Relaxed structures from a DFT study of In on Rh's site at the 1/2⟨110⟩ edge dislocation in Rh (Fm-3m)

They can include metastable forms and reference structures, such as a clean host or a free molecule. Learned potentials proposed many of the starting structures, and made any amorphous part.

The defect in the dipole's cell (InRh743), relaxed in PBEsol with the first 504 atoms held:
744
Lattice="41.6992 0 0 0.0692 26.1953 2.3156 0 0 9.2623" pbc="T T T"
Rh 36.153 1.019 0.745
Rh 14 1.176 0.719
Rh 38.925 1.153 0.724
Rh 0.006 1.285 0.7
Rh 11.214 1.309 0.691
Rh 2.791 1.379 0.671
Rh 5.601 1.407 0.656
Rh 8.422 1.389 0.664
Rh 22.491 7.32 0.716
Rh 25.157 7.276 0.715
Rh 27.825 7.275 0.715
Rh 30.493 7.317 0.715
Rh 19.832 7.403 0.717
Rh 33.156 7.396 0.716
Rh 17.188 7.516 0.725
Rh 35.806 7.503 0.72
Rh 38.43 7.634 0.739
Rh 27.861 0.737 0.801
Rh 30.628 0.792 0.788
Rh 33.389 0.894 0.767
Rh 14.578 7.658 0.751
Rh 12.017 7.824 0.811
Rh 41.007 7.792 0.788
Rh 1.848 7.905 0.868
Rh 4.384 7.889 0.949
Rh 9.481 7.899 0.9
Rh 6.939 7.875 0.963
Rh 7.033 3.547 1.344
Rh 12.718 3.399 1.441
Rh 1.308 3.503 1.411
Rh 9.903 3.521 1.391
Rh 4.162 3.551 1.354
Rh 23.738 2.932 1.529
Rh 26.478 2.904 1.532
Rh 29.216 2.93 1.529
Rh 20.998 3.008 1.517
Rh 31.953 3.004 1.519
Rh 18.252 3.119 1.499
Rh 34.696 3.109 1.502
Rh 37.447 3.234 1.481
Rh 15.493 3.253 1.474
Rh 40.213 3.371 1.452
Rh 29.138 9.481 1.477
Rh 31.776 9.541 1.483
Rh 34.407 9.638 1.492
Rh 37.022 9.764 1.509
Rh 13.395 9.936 1.548
Rh 39.62 9.91 1.537
Rh 34.248 16.243 1.51
Rh 36.844 16.389 1.54
Rh 0.509 10.043 1.577
Rh 3.093 10.103 1.615
Rh 5.663 10.103 1.632
Rh 8.229 10.099 1.623
Rh 10.809 10.058 1.59
Rh 39.457 16.518 1.558
Rh 0.388 16.619 1.567
Rh 3.026 16.684 1.574
Rh 5.665 16.708 1.577
Rh 8.304 16.691 1.575
Rh 5.607 5.671 1.94
Rh 2.731 5.662 2.002
Rh 8.459 5.662 1.965
Rh 11.401 5.601 2.108
Rh 16.992 5.339 2.244
Rh 35.967 5.327 2.25
Rh 14.24 5.472 2.208
Rh 38.702 5.452 2.223
Rh 41.498 5.583 2.156
Rh 30.432 11.698 2.241
Rh 7.062 25.436 2.25
Rh 22.426 5.138 2.272
Rh 25.132 5.09 2.277
Rh 27.836 5.09 2.277
Rh 30.541 5.136 2.273
Rh 19.714 5.225 2.262
Rh 33.25 5.219 2.264
Rh 33.052 11.78 2.257
Rh 35.662 11.901 2.276
Rh 38.263 12.043 2.299
Rh 12.157 12.201 2.336
Rh 40.862 12.181 2.328
Rh 32.866 18.359 2.256
Rh 35.438 18.519 2.309
Rh 38.056 18.652 2.33
Rh 1.667 18.846 2.336
Rh 40.704 18.763 2.335
Rh 4.334 18.893 2.336
Rh 7.002 18.897 2.336
Rh 9.669 18.858 2.336
Rh 34.92 25 2.33
Rh 37.693 25.135 2.309
Rh 12.598 25.284 2.283
Rh 40.458 25.262 2.287
Rh 1.52 25.368 2.266
Rh 4.286 25.429 2.251
Rh 9.834 25.385 2.261
Rh 1.765 12.274 2.36
Rh 4.365 12.309 2.383
Rh 6.959 12.308 2.386
Rh 9.555 12.281 2.368
Rh 32.139 24.871 2.355
Rh 15.391 1.105 3.046
Rh 37.538 1.086 3.05
Rh 12.607 1.247 3.021
Rh 40.314 1.221 3.028
Rh 1.398 1.339 3
Rh 4.191 1.401 2.976
Rh 7.014 1.404 2.972
Rh 9.82 1.358 2.991
Rh 23.824 7.293 3.031
Rh 26.491 7.27 3.03
Rh 29.16 7.291 3.031
Rh 21.16 7.357 3.032
Rh 31.826 7.352 3.031
Rh 34.484 7.447 3.033
Rh 18.507 7.456 3.035
Rh 15.878 7.583 3.05
Rh 37.122 7.566 3.042
Rh 31.704 13.924 3.019
Rh 34.305 14.039 3.05
Rh 29.246 0.758 3.112
Rh 32.009 0.839 3.093
Rh 34.77 0.955 3.071
Rh 13.291 7.742 3.093
Rh 39.725 7.71 3.074
Rh 0.58 7.864 3.14
Rh 36.904 14.182 3.078
Rh 39.507 14.319 3.099
Rh 0.423 14.427 3.116
Rh 10.9 14.44 3.12
Rh 3.044 14.491 3.131
Rh 5.663 14.512 3.139
Rh 8.281 14.496 3.134
Rh 36.52 20.767 3.131
Rh 39.245 20.887 3.111
Rh 0.26 20.987 3.099
Rh 2.967 21.057 3.092
Rh 5.671 21.086 3.089
Rh 8.376 21.067 3.091
Rh 3.115 7.908 3.229
Rh 10.748 7.88 3.169
Rh 33.753 20.635 3.176
Rh 5.66 7.875 3.282
Rh 8.213 7.888 3.255
Rh 2.727 3.541 3.696
Rh 5.598 3.55 3.658
Rh 8.47 3.543 3.677
Rh 11.318 3.47 3.736
Rh 25.108 2.911 3.847
Rh 27.847 2.91 3.847
Rh 22.369 2.965 3.84
Rh 30.584 2.962 3.841
Rh 19.627 3.06 3.824
Rh 33.324 3.054 3.827
Rh 16.875 3.184 3.803
Rh 36.07 3.17 3.808
Rh 14.108 3.325 3.774
Rh 38.828 3.302 3.783
Rh 41.604 3.441 3.75
Rh 27.818 9.467 3.79
Rh 30.457 9.506 3.795
Rh 33.093 9.586 3.803
Rh 35.717 9.698 3.815
Rh 38.323 9.835 3.837
Rh 14.689 9.859 3.846
Rh 32.954 16.171 3.806
Rh 35.545 16.317 3.842
Rh 1.567 23.199 3.843
Rh 9.782 23.215 3.841
Rh 4.304 23.256 3.836
Rh 7.043 23.263 3.835
Rh 12.102 10.006 3.884
Rh 40.914 9.983 3.872
Rh 1.802 10.084 3.913
Rh 4.38 10.106 3.942
Rh 6.945 10.101 3.946
Rh 9.517 10.087 3.924
Rh 38.149 16.457 3.866
Rh 40.77 16.573 3.879
Rh 1.706 16.656 3.886
Rh 4.346 16.701 3.892
Rh 6.985 16.704 3.892
Rh 9.623 16.667 3.887
Rh 32.239 22.713 3.938
Rh 35.018 22.852 3.903
Rh 37.778 22.985 3.877
Rh 40.526 23.104 3.858
Rh 9.921 5.642 4.338
Rh 4.181 5.672 4.271
Rh 7.027 5.668 4.258
Rh 1.252 5.631 4.398
Rh 15.623 5.404 4.545
Rh 12.839 5.542 4.488
Rh 40.089 5.519 4.515
Rh 23.779 5.109 4.591
Rh 26.484 5.084 4.593
Rh 29.188 5.107 4.591
Rh 21.071 5.178 4.583
Rh 31.895 5.173 4.585
Rh 18.355 5.279 4.57
Rh 34.607 5.27 4.573
Rh 37.33 5.388 4.554
Rh 31.743 11.733 4.564
Rh 34.359 11.836 4.581
Rh 36.964 11.971 4.602
Rh 39.562 12.115 4.629
Rh 34.145 18.441 4.602
Rh 36.742 18.589 4.638
Rh 39.378 18.711 4.65
Rh 36.308 25.068 4.635
Rh 39.076 25.2 4.614
Rh 0.14 25.319 4.592
Rh 11.216 25.34 4.587
Rh 2.901 25.405 4.573
Rh 5.673 25.44 4.565
Rh 8.449 25.417 4.569
Rh 0.464 12.235 4.659
Rh 10.856 12.248 4.668
Rh 3.066 12.298 4.689
Rh 5.662 12.311 4.703
Rh 8.256 12.3 4.695
Rh 0.334 18.808 4.651
Rh 3 18.874 4.652
Rh 5.669 18.9 4.652
Rh 8.336 18.883 4.652
Rh 30.748 24.82 4.686
Rh 33.53 24.933 4.658
Rh 0.006 1.285 5.331
Rh 11.214 1.309 5.322
Rh 2.791 1.379 5.302
Rh 5.601 1.407 5.287
Rh 8.422 1.389 5.295
Rh 22.491 7.32 5.347
Rh 25.157 7.276 5.346
Rh 27.825 7.275 5.346
Rh 30.493 7.317 5.347
Rh 19.832 7.403 5.348
Rh 33.156 7.396 5.347
Rh 27.861 0.737 5.432
Rh 30.628 0.792 5.419
Rh 33.389 0.894 5.398
Rh 36.153 1.019 5.376
Rh 14 1.176 5.35
Rh 38.925 1.153 5.355
Rh 17.188 7.516 5.356
Rh 35.806 7.503 5.351
Rh 38.43 7.634 5.37
Rh 14.578 7.658 5.382
Rh 12.017 7.824 5.443
Rh 41.007 7.792 5.419
Rh 33.005 13.975 5.351
Rh 35.604 14.11 5.38
Rh 38.204 14.253 5.405
Rh 40.813 14.378 5.423
Rh 1.733 14.465 5.44
Rh 9.59 14.474 5.443
Rh 37.885 20.829 5.435
Rh 40.603 20.94 5.42
Rh 1.614 21.026 5.41
Rh 9.729 21.04 5.409
Rh 4.32 21.077 5.406
Rh 7.023 21.083 5.405
Rh 1.848 7.905 5.5
Rh 9.481 7.899 5.531
Rh 4.354 14.506 5.452
Rh 6.972 14.509 5.454
Rh 32.336 20.574 5.542
Rh 35.145 20.702 5.464
Rh 4.384 7.889 5.58
Rh 6.939 7.875 5.594
Rh 1.308 3.503 6.042
Rh 7.033 3.547 5.975
Rh 9.903 3.521 6.022
Rh 4.162 3.551 5.985
Rh 20.998 3.008 6.148
Rh 18.252 3.119 6.13
Rh 34.696 3.109 6.133
Rh 37.447 3.234 6.112
Rh 15.493 3.252 6.105
Rh 12.718 3.399 6.072
Rh 40.213 3.371 6.083
Rh 29.138 9.481 6.108
Rh 31.776 9.541 6.114
Rh 34.407 9.638 6.123
Rh 37.022 9.764 6.14
Rh 34.248 16.243 6.141
Rh 5.673 23.266 6.15
Rh 23.738 2.932 6.16
Rh 26.478 2.904 6.163
Rh 29.216 2.93 6.161
Rh 31.953 3.004 6.15
Rh 13.395 9.936 6.179
Rh 39.62 9.91 6.169
Rh 0.509 10.043 6.208
Rh 3.093 10.103 6.246
Rh 10.809 10.058 6.221
Rh 36.844 16.389 6.171
Rh 39.457 16.518 6.189
Rh 0.388 16.619 6.198
Rh 3.026 16.684 6.205
Rh 5.665 16.708 6.208
Rh 8.304 16.691 6.206
Rh 33.633 22.782 6.235
Rh 36.4 22.92 6.205
Rh 39.153 23.047 6.183
Rh 0.198 23.155 6.166
Rh 2.935 23.233 6.154
Rh 8.413 23.245 6.153
Rh 11.152 23.174 6.163
Rh 5.663 10.103 6.263
Rh 8.229 10.099 6.254
Rh 2.731 5.662 6.633
Rh 5.607 5.671 6.571
Rh 8.459 5.662 6.597
Rh 11.401 5.601 6.739
Rh 14.24 5.472 6.839
Rh 41.498 5.583 6.787
Rh 22.426 5.138 6.903
Rh 25.132 5.09 6.908
Rh 27.836 5.09 6.908
Rh 30.541 5.136 6.904
Rh 19.714 5.225 6.893
Rh 33.25 5.219 6.895
Rh 16.992 5.339 6.875
Rh 35.967 5.327 6.881
Rh 38.702 5.452 6.854
Rh 30.432 11.698 6.872
Rh 33.052 11.78 6.888
Rh 35.662 11.901 6.907
Rh 38.263 12.043 6.93
Rh 32.866 18.359 6.887
Rh 35.438 18.519 6.94
Rh 37.693 25.135 6.94
Rh 12.598 25.284 6.914
Rh 40.458 25.262 6.919
Rh 1.52 25.368 6.897
Rh 4.286 25.429 6.883
Rh 7.062 25.436 6.881
Rh 9.834 25.385 6.892
Rh 12.157 12.201 6.967
Rh 40.862 12.181 6.959
Rh 1.765 12.274 6.991
Rh 4.365 12.309 7.014
Rh 6.959 12.308 7.017
Rh 9.555 12.281 6.999
Rh 38.056 18.652 6.961
Rh 1.667 18.846 6.967
Rh 40.704 18.763 6.967
Rh 4.334 18.893 6.967
Rh 7.002 18.897 6.967
Rh 9.669 18.858 6.967
Rh 32.139 24.871 6.986
Rh 34.92 25 6.961
Rh 1.398 1.339 7.631
Rh 4.191 1.401 7.607
Rh 7.014 1.404 7.603
Rh 9.82 1.358 7.622
Rh 31.704 13.924 7.65
Rh 29.246 0.758 7.742
Rh 32.009 0.839 7.724
Rh 34.77 0.955 7.702
Rh 15.391 1.105 7.677
Rh 37.538 1.086 7.681
Rh 12.607 1.247 7.652
Rh 40.314 1.221 7.659
Rh 23.824 7.293 7.662
Rh 26.491 7.27 7.661
Rh 29.16 7.291 7.662
Rh 21.16 7.357 7.663
Rh 31.826 7.352 7.662
Rh 34.484 7.447 7.663
Rh 18.507 7.456 7.666
Rh 15.878 7.583 7.681
Rh 37.122 7.566 7.673
Rh 13.291 7.742 7.723
Rh 39.725 7.71 7.705
Rh 34.305 14.039 7.682
Rh 36.904 14.182 7.709
Rh 39.507 14.319 7.73
Rh 0.423 14.427 7.747
Rh 39.245 20.887 7.742
Rh 0.26 20.987 7.73
Rh 2.967 21.057 7.723
Rh 5.671 21.086 7.721
Rh 8.376 21.067 7.722
Rh 0.58 7.864 7.771
Rh 10.748 7.88 7.8
Rh 10.9 14.44 7.751
Rh 3.044 14.491 7.762
Rh 5.663 14.512 7.77
Rh 8.281 14.496 7.765
Rh 33.753 20.635 7.808
Rh 36.52 20.767 7.763
Rh 3.115 7.909 7.86
Rh 5.66 7.875 7.913
Rh 8.213 7.888 7.885
Rh 2.727 3.541 8.327
Rh 5.598 3.55 8.288
Rh 8.47 3.543 8.308
Rh 16.874 3.183 8.434
Rh 36.07 3.17 8.439
Rh 14.108 3.325 8.405
Rh 38.828 3.302 8.414
Rh 41.604 3.441 8.381
Rh 11.318 3.469 8.366
Rh 27.818 9.467 8.421
Rh 30.457 9.506 8.426
Rh 33.093 9.586 8.434
Rh 35.717 9.698 8.446
Rh 32.954 16.171 8.437
Rh 25.108 2.911 8.478
Rh 27.847 2.91 8.478
Rh 22.369 2.965 8.471
Rh 30.584 2.962 8.472
Rh 19.627 3.06 8.455
Rh 33.324 3.054 8.457
Rh 38.323 9.835 8.468
Rh 14.689 9.859 8.477
Rh 12.102 10.006 8.515
Rh 40.914 9.983 8.503
Rh 1.802 10.084 8.544
Rh 35.545 16.317 8.473
Rh 38.149 16.457 8.497
Rh 40.77 16.573 8.51
Rh 1.706 16.656 8.517
Rh 4.346 16.701 8.523
Rh 6.985 16.704 8.523
Rh 9.623 16.667 8.518
Rh 35.018 22.852 8.534
Rh 37.778 22.985 8.508
Rh 40.526 23.104 8.489
Rh 1.567 23.199 8.474
Rh 9.782 23.215 8.472
Rh 4.304 23.256 8.467
Rh 7.043 23.263 8.466
Rh 4.38 10.106 8.573
Rh 6.945 10.101 8.577
Rh 9.517 10.087 8.555
Rh 32.239 22.713 8.569
Rh 4.181 5.672 8.902
Rh 7.027 5.668 8.889
Rh 1.251 5.631 9.029
Rh 9.921 5.642 8.969
Rh 12.839 5.542 9.119
Rh 40.089 5.519 9.145
Rh 23.779 5.109 9.221
Rh 26.484 5.084 9.224
Rh 29.188 5.107 9.222
Rh 21.071 5.178 9.214
Rh 31.895 5.173 9.216
Rh 18.355 5.279 9.201
Rh 34.607 5.27 9.204
Rh 15.623 5.404 9.176
Rh 37.33 5.388 9.185
Rh 31.743 11.733 9.195
Rh 34.359 11.836 9.212
Rh 36.964 11.971 9.233
Rh 34.145 18.441 9.233
Rh 39.076 25.2 9.245
Rh 0.14 25.319 9.223
Rh 11.216 25.34 9.218
Rh 2.901 25.405 9.204
Rh 5.673 25.44 9.196
Rh 8.449 25.417 9.2
Rh 39.562 12.115 9.259
Rh 0.464 12.235 9.29
Rh 10.856 12.248 9.299
Rh 3.066 12.298 9.32
Rh 5.662 12.311 9.334
Rh 8.256 12.3 9.326
Rh 36.742 18.589 9.269
Rh 39.378 18.711 9.28
Rh 0.334 18.808 9.282
Rh 3 18.874 9.282
Rh 5.669 18.9 9.283
Rh 8.336 18.883 9.282
Rh 30.748 24.82 9.317
Rh 33.53 24.933 9.288
Rh 36.308 25.068 9.266
Rh 33.005 13.975 9.982
Rh 35.604 14.11 10.011
Rh 38.204 14.253 10.035
Rh 1.614 21.026 10.041
Rh 9.729 21.04 10.04
Rh 4.32 21.078 10.036
Rh 7.023 21.083 10.036
Rh 40.813 14.378 10.054
Rh 1.733 14.465 10.071
Rh 4.354 14.506 10.083
Rh 6.972 14.509 10.085
Rh 9.59 14.474 10.074
Rh 35.145 20.702 10.095
Rh 37.885 20.829 10.066
Rh 40.603 20.94 10.051
Rh 32.336 20.574 10.173
Rh 36.4 22.92 10.836
Rh 39.153 23.047 10.813
Rh 0.198 23.155 10.796
Rh 2.935 23.233 10.785
Rh 8.413 23.245 10.784
Rh 11.152 23.174 10.794
Rh 5.673 23.266 10.781
Rh 33.633 22.782 10.866
Rh 16.778 1.036 0.744
Rh 25.088 0.742 0.802
Rh 22.315 0.8 0.788
Rh 19.548 0.902 0.767
Rh 23.935 16.079 1.425
Rh 29.079 16.065 1.432
Rh 21.224 9.546 1.484
Rh 23.86 9.483 1.477
Rh 26.499 9.462 1.474
Rh 18.596 9.646 1.496
Rh 15.986 9.781 1.516
Rh 21.354 16.093 1.489
Rh 31.661 16.115 1.468
Rh 18.774 16.251 1.506
Rh 16.176 16.403 1.537
Rh 13.565 16.534 1.557
Rh 10.939 16.633 1.567
Rh 25.234 18.299 2.086
Rh 27.794 18.283 2.097
Rh 22.577 11.699 2.241
Rh 25.195 11.663 2.229
Rh 27.812 11.662 2.229
Rh 22.7 18.268 2.197
Rh 30.33 18.261 2.169
Rh 19.957 11.781 2.259
Rh 17.35 11.913 2.278
Rh 14.753 12.063 2.304
Rh 20.123 18.361 2.296
Rh 17.574 18.531 2.31
Rh 14.964 18.669 2.332
Rh 12.325 18.78 2.335
Rh 18.145 25.014 2.331
Rh 15.367 25.155 2.307
Rh 23.731 24.798 2.387
Rh 26.546 24.768 2.397
Rh 29.355 24.785 2.383
Rh 20.935 24.881 2.358
Rh 21.311 13.917 3.027
Rh 23.912 13.874 2.99
Rh 26.507 13.859 2.978
Rh 29.102 13.868 2.99
Rh 26.476 0.733 3.118
Rh 20.932 0.846 3.092
Rh 23.699 0.763 3.111
Rh 18.166 0.965 3.07
Rh 18.711 14.045 3.05
Rh 16.114 14.196 3.078
Rh 13.512 14.337 3.101
Rh 16.523 20.784 3.14
Rh 13.796 20.907 3.113
Rh 11.083 21.004 3.098
Rh 19.295 20.651 3.197
Rh 22.212 20.548 3.323
Rh 30.873 20.53 3.304
Rh 25.121 20.509 3.414
Rh 27.958 20.499 3.413
Rh 25.228 16.068 3.734
Rh 27.794 16.064 3.736
Rh 22.541 9.508 3.796
Rh 25.18 9.467 3.79
Rh 19.909 9.591 3.805
Rh 17.289 9.71 3.82
Rh 22.654 16.083 3.769
Rh 30.369 16.079 3.764
Rh 20.064 16.171 3.81
Rh 17.472 16.323 3.839
Rh 14.873 16.472 3.865
Rh 12.254 16.588 3.879
Rh 20.823 22.723 3.941
Rh 18.031 22.868 3.913
Rh 15.272 23.004 3.879
Rh 12.523 23.125 3.856
Rh 23.676 22.642 3.996
Rh 26.544 22.625 4.024
Rh 29.41 22.626 3.993
Rh 23.976 18.281 4.432
Rh 26.521 18.297 4.393
Rh 29.064 18.265 4.441
Rh 23.887 11.675 4.549
Rh 26.504 11.658 4.543
Rh 29.122 11.675 4.55
Rh 21.422 18.305 4.512
Rh 31.597 18.293 4.531
Rh 21.266 11.74 4.563
Rh 18.652 11.842 4.583
Rh 16.05 11.985 4.606
Rh 13.455 12.137 4.635
Rh 18.857 18.444 4.594
Rh 16.274 18.602 4.637
Rh 13.65 18.728 4.648
Rh 16.753 25.086 4.636
Rh 13.981 25.222 4.611
Rh 10.998 18.823 4.651
Rh 22.328 24.827 4.689
Rh 25.134 24.775 4.709
Rh 27.954 24.769 4.708
Rh 19.539 24.942 4.66
Rh 22.613 13.891 5.322
Rh 25.211 13.864 5.295
Rh 27.804 13.86 5.297
Rh 30.403 13.889 5.318
Rh 25.088 0.743 5.432
Rh 22.316 0.799 5.419
Rh 19.55 0.902 5.397
Rh 16.78 1.034 5.373
Rh 20.008 13.978 5.353
Rh 17.41 14.118 5.378
Rh 14.814 14.27 5.406
Rh 12.206 14.394 5.426
Rh 15.159 20.848 5.44
Rh 12.439 20.959 5.42
Rh 17.909 20.716 5.48
Rh 20.755 20.59 5.565
Rh 23.689 20.526 5.688
Rh 26.537 20.502 5.738
Rh 29.4 20.504 5.693
Rh 26.512 16.068 6.048
Rh 21.224 9.545 6.115
Rh 23.861 9.482 6.108
Rh 26.499 9.463 6.105
Rh 18.596 9.645 6.126
Rh 15.987 9.782 6.147
Rh 21.361 16.125 6.102
Rh 23.946 16.068 6.065
Rh 29.08 16.065 6.062
Rh 31.662 16.115 6.1
Rh 18.768 16.241 6.14
Rh 16.177 16.402 6.171
Rh 13.566 16.534 6.188
Rh 10.939 16.633 6.198
Rh 19.433 22.787 6.242
Rh 16.653 22.935 6.208
Rh 13.897 23.067 6.182
Rh 25.112 22.633 6.332
Rh 27.978 22.621 6.332
Rh 22.244 22.682 6.277
Rh 30.834 22.656 6.278
Rh 22.712 18.288 6.73
Rh 25.241 18.294 6.716
Rh 27.797 18.286 6.721
Rh 30.331 18.261 6.801
Rh 20.146 18.353 6.828
Rh 22.576 11.697 6.872
Rh 25.193 11.666 6.861
Rh 27.812 11.661 6.86
Rh 19.959 11.778 6.888
Rh 17.35 11.914 6.91
Rh 14.752 12.062 6.935
Rh 17.59 18.527 6.936
Rh 15.367 25.154 6.938
Rh 14.968 18.668 6.956
Rh 12.327 18.78 6.966
Rh 23.729 24.797 7.016
Rh 26.545 24.768 7.026
Rh 29.356 24.785 7.014
Rh 20.932 24.882 6.989
Rh 18.147 25.01 6.962
Rh 21.31 13.926 7.649
Rh 23.917 13.862 7.619
Rh 26.51 13.857 7.609
Rh 29.103 13.868 7.62
Rh 20.933 0.846 7.724
Rh 23.7 0.764 7.743
Rh 18.165 0.967 7.702
Rh 18.703 14.023 7.676
Rh 16.111 14.195 7.709
Rh 13.512 14.336 7.732
Rh 13.798 20.906 7.743
Rh 11.084 21.004 7.729
Rh 26.478 0.736 7.75
Rh 19.323 20.634 7.828
Rh 16.53 20.78 7.772
Rh 30.875 20.53 7.936
Rh 22.278 20.609 7.925
Rh 25.114 20.511 8.047
Rh 27.959 20.5 8.043
Rh 22.541 9.509 8.427
Rh 25.18 9.467 8.421
Rh 19.909 9.591 8.436
Rh 20.051 16.13 8.429
Rh 22.661 16.062 8.381
Rh 25.231 16.067 8.366
Rh 27.797 16.061 8.366
Rh 30.37 16.08 8.395
Rh 17.288 9.709 8.45
Rh 17.473 16.324 8.47
Rh 14.871 16.469 8.495
Rh 12.253 16.589 8.51
Rh 18.043 22.86 8.537
Rh 15.275 23.003 8.51
Rh 12.523 23.124 8.488
Rh 29.412 22.625 8.624
Rh 20.834 22.722 8.578
Rh 23.704 22.662 8.641
Rh 26.543 22.626 8.655
Rh 26.53 18.294 9.026
Rh 23.999 18.281 9.053
Rh 29.061 18.265 9.071
In 21.42 18.377 9.145
Rh 21.266 11.739 9.196
Rh 23.886 11.674 9.182
Rh 26.504 11.657 9.175
Rh 29.122 11.675 9.181
Rh 18.651 11.838 9.216
Rh 16.05 11.986 9.238
Rh 31.598 18.293 9.163
Rh 18.831 18.437 9.244
Rh 13.982 25.221 9.241
Rh 13.455 12.137 9.267
Rh 16.265 18.603 9.266
Rh 13.655 18.728 9.28
Rh 10.999 18.823 9.282
Rh 22.329 24.832 9.319
Rh 25.141 24.783 9.343
Rh 27.955 24.769 9.339
Rh 19.54 24.945 9.289
Rh 16.756 25.083 9.264
Rh 25.21 13.863 9.928
Rh 27.803 13.861 9.928
Rh 30.403 13.889 9.949
Rh 22.612 13.891 9.95
Rh 20.009 13.975 9.982
Rh 17.413 14.12 10.011
Rh 14.815 14.27 10.038
Rh 12.206 14.394 10.057
Rh 17.908 20.719 10.108
Rh 15.157 20.849 10.071
Rh 12.438 20.958 10.051
Rh 20.721 20.657 10.241
Rh 23.677 20.52 10.336
Rh 29.4 20.504 10.324
Rh 26.54 20.501 10.367
Rh 26.509 16.069 10.678
Rh 16.649 22.936 10.838
Rh 13.897 23.067 10.814
Rh 22.261 22.679 10.919
Rh 30.834 22.655 10.909
Rh 19.409 22.812 10.878
Rh 25.115 22.631 10.968
Rh 27.977 22.621 10.962
